Relaxed structures from a DFT study of an ordered monolayer of the alkene C14H28 (Si-H* + R-CH=CH2 → Si-CH2CH2R*, R = dodecyl) on Si(111), with one H on each top Si atom

They can include metastable forms, forms that only their symmetry keeps from distorting, and reference structures, such as a clean host or a free molecule. Many lattices were held, and may come from another functional. Learned potentials proposed many of the starting structures, and made any amorphous part.

A slab (28 C, 66 H and 30 Si atoms), relaxed in rev-vdW-DF2 with the first 15 atoms held:
124
Lattice="-7.6874 6.6574 0 -5.7655 -3.3287 0 0 0 48" pbc="T T F"
H -3.844 -2.219 1
H -9.609 1.11 1
H -5.766 1.11 1
H -1.922 1.11 1
H -7.687 4.438 1
Si -3.844 -2.219 2.496
Si -9.609 1.11 2.496
Si -5.766 1.11 2.496
Si -1.922 1.11 2.496
Si -7.687 4.438 2.496
Si -7.687 0 3.28
Si -3.844 0 3.28
Si 0 0 3.28
Si -9.609 3.329 3.28
Si -5.766 3.329 3.28
Si -5.762 -3.328 5.638
Si -7.689 -0.019 5.632
Si -3.854 -0.005 5.646
Si -9.613 3.337 5.637
Si -5.76 3.33 5.634
Si -1.917 -1.095 6.436
Si -11.528 2.22 6.437
Si -7.687 2.207 6.38
Si -3.847 2.214 6.442
Si -5.772 -1.121 6.46
Si -7.665 2.202 8.714
Si -5.773 -1.098 8.833
Si -1.896 -1.071 8.797
Si -11.516 2.224 8.8
Si -3.822 2.207 8.804
Si -3.81 -2.198 9.545
Si -9.577 1.118 9.537
Si -7.68 4.401 9.494
Si -5.766 1.133 9.585
Si -1.917 1.121 9.682
H -9.543 1.171 11.05
H -7.694 4.255 10.987
H -11.427 4.466 11.052
C -5.958 0.984 11.479
H -13.278 3.224 11.503
H -6.98 0.578 11.623
C -2.289 1.174 11.582
H -3.045 0.374 11.72
H -2.832 2.126 11.728
H -5.27 0.177 11.797
H -6.386 3.038 12.089
C -5.764 2.184 12.41
H -4.719 2.531 12.355
H -8.672 5.571 12.396
C -0.336 -0.194 12.479
H -6.341 -1.389 12.668
C -1.208 1.038 12.661
H -3.92 -1.938 13.23
H -12.009 2.149 13.182
C -12.74 2.885 13.571
H -1.704 1.009 13.652
C -6.12 1.802 13.855
H -5.776 0.764 14.039
H -7.223 1.778 13.953
C -11.978 4.114 14.081
H -3.464 2.798 14.182
H -10.05 3.176 14.349
H -7.457 5.727 14.438
H -4.976 -1.888 14.653
H -5.72 3.763 14.709
C -5.509 2.7 14.933
H -2.131 -1.009 14.957
C -10.798 3.712 14.969
C -4.001 2.497 15.103
H -3.798 1.414 15.233
H -7.125 -0.122 15.635
H -11.145 2.978 15.722
C -10.114 4.874 15.692
H -8.161 3.957 15.782
H -6.001 2.486 15.9
H -9.323 1.022 16.131
C -9.187 -0.067 16.291
H -3.151 -1.297 16.375
C -7.709 -0.36 16.544
C -8.884 4.421 16.482
H -7.928 6.367 16.59
H -7.572 -1.446 16.717
H -5.085 0.446 17.062
H -4.002 3.014 17.202
H -9.18 3.614 17.181
H -6.224 4.62 17.215
C -8.184 5.53 17.27
H -7.313 1.502 17.572
C -7.143 0.418 17.731
C -5.655 0.17 17.972
C -6.916 5.038 17.972
H -8.884 5.95 18.017
H -5.484 -0.915 18.117
H -11.697 3.634 18.109
H -3.043 0.972 18.507
H -7.712 0.155 18.645
H -7.174 4.196 18.642
H -9.999 1.858 18.678
C -11.952 2.786 18.776
H -5.266 2.022 19.025
C -5.099 0.936 19.172
C -3.613 0.679 19.411
C -10.677 2.273 19.448
H -3.448 -0.41 19.535
H -12.632 3.198 19.545
H -9.683 4.187 19.582
H -6.777 -1.834 19.905
H -5.67 0.661 20.079
H -10.932 1.425 20.115
H -7.959 2.413 20.149
C -9.932 3.341 20.25
H -3.232 2.502 20.514
C -3.045 1.416 20.624
C -1.546 1.181 20.821
H -1.36 0.094 20.924
C -8.657 2.811 20.905
H -10.608 3.753 21.024
H -3.592 1.102 21.534
H -8.127 3.596 21.467
H -8.884 1.991 21.607
H -6.908 -0.323 21.948
C -6.737 -1.41 22.029
H -5.651 -1.572 22.125
H -7.211 -1.749 22.965
